Relaxed point defects in In4As3P (Pmm2)

Each is one defect in a periodic cell, named by the atoms that it adds and removes. Nearby atoms may have rearranged, and its site needn't be the most stable one. Unless it was free, the lattice is the bulk crystal's, which may come from another functional.

One interstitial N atom (As24In32NP8, net moment 1 μB), relaxed in r2SCAN+rVV10 with the lattice free:
65
Lattice="-0.0303 0.0314 12.0176 8.6573 8.6231 -6.0081 -8.5006 8.4967 -5.9651" pbc="T T T"
In -2.02 14.877 -8.948
As 0.102 10.715 -7.47
As 4.379 10.75 -7.486
As 0.194 14.995 -7.543
In 0.337 12.883 -6.004
In -4.364 12.562 -5.844
As -2.075 8.446 -4.525
As -6.303 8.567 -4.453
As 6.498 8.585 -4.461
N -2.797 12.095 -4.47
P 2.359 12.858 -4.468
P -1.635 13.234 -4.453
As 2.241 8.537 -4.433
In -6.34 6.338 -3.06
In -2.082 6.32 -2.998
In -2.324 10.57 -3.042
In 2.172 10.762 -3.007
In 6.461 10.786 -2.998
In 2.253 14.937 -2.976
In 2.251 6.341 -2.936
As -0.067 10.805 -1.601
As 0.005 2.182 -1.478
As -4.229 6.352 -1.482
As 0.057 6.408 -1.476
As 4.316 10.718 -1.475
As 4.39 6.287 -1.364
As -4.309 10.68 -1.364
As 0.17 15.04 -1.374
In 0.014 8.638 -0.072
In 4.334 8.542 0.009
In 8.616 8.617 -0.028
In 0.021 0.045 0.06
In -4.206 4.244 0.087
In -0.014 4.296 0.087
In -4.264 8.487 0.06
In 4.367 12.838 0.088
In 0.058 12.853 0.074
P -2.112 4.262 1.542
As -2.084 8.555 1.53
As 2.157 8.614 1.485
As 6.485 8.721 1.512
P -2.058 12.847 1.545
P 2.215 12.866 1.504
P 2.064 4.294 1.562
As -6.421 8.486 1.551
In 2.086 2.216 3.046
In -2.097 6.365 3.008
In 2.163 6.43 2.972
In -2.072 10.749 3.011
In 2.206 10.783 2.999
In 6.518 6.659 3.115
As -0.06 2.185 4.543
As -4.25 6.323 4.523
As 0.044 6.419 4.531
As 4.307 6.446 4.512
As -4.259 10.635 4.462
In -4.243 8.5 5.973
In 0.084 8.574 6.038
In 4.331 8.61 6.018
In 0.005 4.31 6.101
In 4.294 4.339 6.1
P -2.145 4.297 7.517
P 2.147 4.322 7.531
In -2.164 2.244 9.017
In 2.081 2.195 8.956
